Relaxed structures: Immm V3B4(001) on R-3m RbLuS2(10-14)

12 cells of V3B4(001) on 3 of RbLuS2(10-14), with [100] along [20-2-1]; the film is strained by −0.4% and −2.0% in the plane and +0.6% along its normal. The learned potential PET-MAD placed the film on the substrate, for up to three pairs of terminations. DFT then relaxed up to 6 Å on each side of the interface, with the rest of the substrate held and the rest of the film rigid, and the same atoms of each slab alone.

The interface (96 B, 21 Lu, 21 Rb, 42 S and 72 V atoms), relaxed in r2SCAN+rVV10:
252
Lattice="0 8.863 0 -11.8458 0 0 0 0 44.8" pbc="T T F"
Rb -11.839 7.064 6.548
Rb -7.89 7.064 6.548
Rb -3.942 7.064 6.548
S -9.869 0.896 6.606
S -5.921 0.896 6.606
S -1.972 0.896 6.606
Lu -7.896 2.577 7.076
Lu -3.948 2.577 7.076
Lu 0.001 2.577 7.076
S -9.869 4.453 7.053
S -5.92 4.453 7.053
S -1.972 4.453 7.053
S -11.844 2.658 9.647
S -7.896 2.658 9.647
S -3.947 2.658 9.647
Rb -9.868 0.02 9.738
Rb -5.92 0.02 9.738
Rb -1.971 0.02 9.738
Lu -9.871 4.531 9.752
Lu -5.923 4.531 9.752
Lu -1.974 4.531 9.752
S -7.897 6.333 9.968
S -3.948 6.333 9.968
S 0 6.333 9.968
S -9.871 4.435 12.465
S -5.923 4.435 12.465
S -1.974 4.435 12.465
Rb -7.897 1.827 12.7
Rb -3.949 1.827 12.7
Rb 0 1.827 12.7
Lu -7.897 6.258 12.7
Lu -3.949 6.258 12.7
Lu 0 6.258 12.7
S -9.871 8.081 12.936
S -5.923 8.081 12.936
S -1.974 8.081 12.936
S -7.897 6.194 15.397
S -3.949 6.194 15.397
S 0 6.194 15.397
Rb -9.871 3.586 15.633
Rb -5.923 3.586 15.633
Rb -1.974 3.586 15.633
Lu -9.871 8.017 15.633
Lu -5.923 8.017 15.633
Lu -1.974 8.017 15.633
S -7.897 0.977 15.868
S -3.949 0.977 15.868
S 0 0.977 15.868
S -9.871 7.953 18.329
S -5.923 7.953 18.329
S -1.974 7.953 18.329
Lu -7.897 0.913 18.565
Lu -3.949 0.913 18.565
Lu 0 0.913 18.565
Rb -7.897 5.345 18.565
Rb -3.949 5.345 18.565
Rb 0 5.345 18.565
S -9.871 2.736 18.801
S -5.923 2.736 18.801
S -1.974 2.736 18.801
S 0.001 0.852 21.199
S -7.881 0.866 21.256
S -3.963 0.866 21.256
Rb -9.87 7.072 21.434
Rb -1.973 7.073 21.434
Lu -9.899 2.697 21.51
Lu -5.922 2.699 21.467
Lu -1.945 2.697 21.51
Rb -5.922 7.057 21.569
S 0.001 4.495 21.687
S -7.882 4.461 21.778
S -3.961 4.461 21.777
Rb 0.001 0.038 24.122
Rb -7.829 0.087 24.239
Rb -4.013 0.086 24.239
S -9.973 2.56 24.216
S -1.869 2.56 24.216
Lu -11.843 4.442 24.461
Lu -8.135 4.406 24.479
Lu -3.708 4.405 24.477
S -9.947 6.356 24.516
S -1.896 6.355 24.517
S -5.92 2.714 24.668
S -5.921 6.134 24.822
V -10.296 2.782 26.712
V -1.543 2.782 26.712
V -7.263 2.802 26.845
V -4.575 2.802 26.845
V -10.324 5.836 26.797
V -1.514 5.836 26.798
V -7.27 5.87 26.88
V -4.568 5.87 26.879
V -10.326 8.665 26.892
V -1.513 8.665 26.892
V -7.361 8.722 26.993
V -4.477 8.722 26.993
B -11.842 4.295 27.254
B -8.817 4.312 27.325
B -3.022 4.312 27.326
B -11.842 1.324 27.402
B -8.841 1.339 27.455
B -2.997 1.339 27.455
B -11.842 7.234 27.509
B -8.835 7.257 27.543
B -3.003 7.257 27.543
B -5.919 1.328 27.595
B -5.919 4.32 27.594
B -5.919 7.304 27.649
B -11.842 2.827 28.28
B -8.864 2.838 28.337
B -2.974 2.838 28.337
B -11.842 5.741 28.355
B -8.863 5.757 28.375
B -2.975 5.757 28.375
B -11.842 8.732 28.381
B -8.881 8.743 28.43
B -2.957 8.743 28.43
B -5.919 2.828 28.471
B -5.919 5.794 28.495
B -5.919 8.755 28.512
V -10.36 4.293 29.225
V -1.478 4.293 29.225
V -10.363 1.36 29.267
V -7.407 1.362 29.326
V -4.431 1.362 29.326
V -1.475 1.36 29.267
V -7.406 4.305 29.294
V -4.432 4.305 29.294
V -10.365 7.242 29.301
V -1.473 7.242 29.301
V -7.408 7.257 29.349
V -4.43 7.257 29.349
B -11.842 2.829 30.094
B -8.891 2.832 30.122
B -2.947 2.832 30.122
B -11.842 5.765 30.121
B -8.891 5.77 30.139
B -2.947 5.77 30.139
B -11.842 8.735 30.138
B -5.919 2.829 30.182
B -5.919 5.78 30.194
B -8.894 8.739 30.164
B -5.919 8.74 30.209
B -2.944 8.739 30.165
B -11.842 1.356 31.059
B -8.891 1.358 31.081
B -5.919 1.356 31.115
B -2.947 1.358 31.081
B -11.842 4.295 31.052
B -8.891 4.3 31.073
B -5.919 4.302 31.106
B -2.947 4.3 31.073
B -11.842 7.251 31.073
B -8.89 7.252 31.09
B -5.919 7.256 31.121
B -2.948 7.252 31.09
V -10.361 2.826 31.771
V -7.4 2.826 31.771
V -4.438 2.826 31.771
V -1.477 2.826 31.771
V -10.361 5.78 31.771
V -7.4 5.78 31.771
V -4.438 5.78 31.771
V -1.477 5.78 31.771
V -10.361 8.735 31.771
V -7.4 8.735 31.771
V -4.438 8.735 31.771
V -1.477 8.735 31.771
V -11.843 1.349 33.408
V -8.881 1.349 33.408
V -5.92 1.349 33.408
V -2.958 1.349 33.408
V -11.843 4.303 33.408
V -8.881 4.303 33.408
V -5.92 4.303 33.408
V -2.958 4.303 33.408
V -11.843 7.257 33.408
V -8.881 7.257 33.408
V -5.92 7.257 33.408
V -2.958 7.257 33.408
B -10.362 2.825 34.094
B -7.401 2.825 34.094
B -4.439 2.825 34.094
B -1.478 2.825 34.094
B -10.362 5.78 34.094
B -7.401 5.78 34.094
B -4.439 5.78 34.094
B -1.478 5.78 34.094
B -10.362 8.734 34.094
B -7.401 8.734 34.094
B -4.439 8.734 34.094
B -1.478 8.734 34.094
B -10.362 1.348 35.027
B -7.401 1.348 35.027
B -4.439 1.348 35.027
B -1.478 1.348 35.027
B -10.362 4.302 35.027
B -7.401 4.302 35.027
B -4.439 4.302 35.027
B -1.478 4.302 35.027
B -10.362 7.257 35.027
B -7.401 7.257 35.027
B -4.439 7.257 35.027
B -1.478 7.257 35.027
V -11.842 2.826 35.859
V -8.881 2.826 35.859
V -5.919 2.826 35.859
V -2.958 2.826 35.859
V -11.842 5.78 35.859
V -8.881 5.78 35.859
V -5.919 5.78 35.859
V -2.958 5.78 35.859
V -11.842 8.734 35.859
V -8.881 8.734 35.859
V -5.919 8.734 35.859
V -2.958 8.734 35.859
B -10.363 1.348 36.76
B -7.401 1.348 36.76
B -4.44 1.348 36.76
B -1.478 1.348 36.76
B -10.363 4.303 36.76
B -7.401 4.303 36.76
B -4.44 4.303 36.76
B -1.478 4.303 36.76
B -10.363 7.257 36.76
B -7.401 7.257 36.76
B -4.44 7.257 36.76
B -1.478 7.257 36.76
B -10.364 2.824 37.73
B -7.402 2.824 37.73
B -4.441 2.824 37.73
B -1.479 2.824 37.73
B -10.364 5.778 37.73
B -7.402 5.778 37.73
B -4.441 5.778 37.73
B -1.479 5.778 37.73
B -10.364 8.732 37.73
B -7.402 8.732 37.73
B -4.441 8.732 37.73
B -1.479 8.732 37.73
V -8.883 1.349 38.263
V -5.922 1.349 38.263
V -2.96 1.349 38.263
V 0.001 1.349 38.263
V -8.883 4.303 38.263
V -5.922 4.303 38.263
V -2.96 4.303 38.263
V 0.001 4.303 38.263
V -8.883 7.257 38.263
V -5.922 7.257 38.263
V -2.96 7.257 38.263
V 0.001 7.257 38.263

The strained slab of Immm V3B4(001) alone (96 B and 72 V atoms), relaxed in r2SCAN+rVV10:
168
Lattice="0 8.863 0 -11.8458 0 0 0 0 25.6" pbc="T T F"
V -10.361 2.836 7.086
V -7.4 2.836 7.086
V -4.438 2.836 7.086
V -1.477 2.836 7.086
V -10.361 5.79 7.086
V -7.4 5.79 7.086
V -4.438 5.79 7.086
V -1.477 5.79 7.086
V -10.361 8.745 7.086
V -7.4 8.745 7.086
V -4.438 8.745 7.086
V -1.477 8.745 7.086
B -11.842 1.359 7.671
B -8.88 1.359 7.671
B -5.919 1.359 7.671
B -2.957 1.359 7.671
B -11.842 4.313 7.671
B -8.88 4.313 7.671
B -5.919 4.313 7.671
B -2.957 4.313 7.671
B -11.842 7.267 7.671
B -8.88 7.267 7.671
B -5.919 7.267 7.671
B -2.957 7.267 7.671
B -11.842 2.836 8.608
B -8.88 2.836 8.608
B -5.919 2.836 8.608
B -2.957 2.836 8.608
B -11.842 5.79 8.608
B -8.88 5.79 8.608
B -5.919 5.79 8.608
B -2.957 5.79 8.608
B -11.842 8.745 8.608
B -8.88 8.745 8.608
B -5.919 8.745 8.608
B -2.957 8.745 8.608
V -10.361 1.359 9.504
V -7.399 1.359 9.504
V -4.438 1.359 9.504
V -1.476 1.359 9.504
V -10.361 4.313 9.504
V -7.399 4.313 9.504
V -4.438 4.313 9.504
V -1.476 4.313 9.504
V -10.361 7.267 9.504
V -7.399 7.267 9.504
V -4.438 7.267 9.504
V -1.476 7.267 9.504
B -11.842 2.836 10.357
B -8.88 2.836 10.357
B -5.919 2.836 10.357
B -2.957 2.836 10.357
B -11.842 5.79 10.357
B -8.88 5.79 10.357
B -5.919 5.79 10.357
B -2.957 5.79 10.357
B -11.842 8.745 10.357
B -8.88 8.745 10.357
B -5.919 8.745 10.357
B -2.957 8.745 10.357
B -11.842 1.359 11.291
B -8.88 1.359 11.291
B -5.919 1.359 11.291
B -2.957 1.359 11.291
B -11.842 4.313 11.291
B -8.88 4.313 11.291
B -5.919 4.313 11.291
B -2.957 4.313 11.291
B -11.842 7.267 11.291
B -8.88 7.267 11.291
B -5.919 7.267 11.291
B -2.957 7.267 11.291
V -10.361 2.836 11.979
V -7.399 2.836 11.979
V -4.438 2.836 11.979
V -1.477 2.836 11.979
V -10.361 5.79 11.979
V -7.399 5.79 11.979
V -4.438 5.79 11.979
V -1.477 5.79 11.979
V -10.361 8.745 11.979
V -7.399 8.745 11.979
V -4.438 8.745 11.979
V -1.477 8.745 11.979
V -11.843 1.359 13.616
V -8.881 1.359 13.616
V -5.92 1.359 13.616
V -2.958 1.359 13.616
V -11.843 4.313 13.616
V -8.881 4.313 13.616
V -5.92 4.313 13.616
V -2.958 4.313 13.616
V -11.843 7.267 13.616
V -8.881 7.267 13.616
V -5.92 7.267 13.616
V -2.958 7.267 13.616
B -10.362 2.835 14.302
B -7.4 2.835 14.302
B -4.439 2.835 14.302
B -1.478 2.835 14.302
B -10.362 5.79 14.302
B -7.4 5.79 14.302
B -4.439 5.79 14.302
B -1.478 5.79 14.302
B -10.362 8.744 14.302
B -7.4 8.744 14.302
B -4.439 8.744 14.302
B -1.478 8.744 14.302
B -10.362 1.358 15.235
B -7.401 1.358 15.235
B -4.439 1.358 15.235
B -1.478 1.358 15.235
B -10.362 4.312 15.235
B -7.401 4.312 15.235
B -4.439 4.312 15.235
B -1.478 4.312 15.235
B -10.362 7.267 15.235
B -7.401 7.267 15.235
B -4.439 7.267 15.235
B -1.478 7.267 15.235
V -11.842 2.836 16.067
V -8.88 2.836 16.067
V -5.919 2.836 16.067
V -2.957 2.836 16.067
V -11.842 5.79 16.067
V -8.88 5.79 16.067
V -5.919 5.79 16.067
V -2.957 5.79 16.067
V -11.842 8.744 16.067
V -8.88 8.744 16.067
V -5.919 8.744 16.067
V -2.957 8.744 16.067
B -10.363 1.359 16.968
B -7.401 1.359 16.968
B -4.44 1.359 16.968
B -1.478 1.359 16.968
B -10.363 4.313 16.968
B -7.401 4.313 16.968
B -4.44 4.313 16.968
B -1.478 4.313 16.968
B -10.363 7.267 16.968
B -7.401 7.267 16.968
B -4.44 7.267 16.968
B -1.478 7.267 16.968
B -10.363 2.834 17.939
B -7.402 2.834 17.939
B -4.441 2.834 17.939
B -1.479 2.834 17.939
B -10.363 5.788 17.939
B -7.402 5.788 17.939
B -4.441 5.788 17.939
B -1.479 5.788 17.939
B -10.363 8.742 17.939
B -7.402 8.742 17.939
B -4.441 8.742 17.939
B -1.479 8.742 17.939
V -11.844 1.359 18.471
V -8.883 1.359 18.471
V -5.921 1.359 18.471
V -2.96 1.359 18.471
V -11.844 4.313 18.471
V -8.883 4.313 18.471
V -5.921 4.313 18.471
V -2.96 4.313 18.471
V -11.844 7.267 18.471
V -8.883 7.267 18.471
V -5.921 7.267 18.471
V -2.96 7.267 18.471
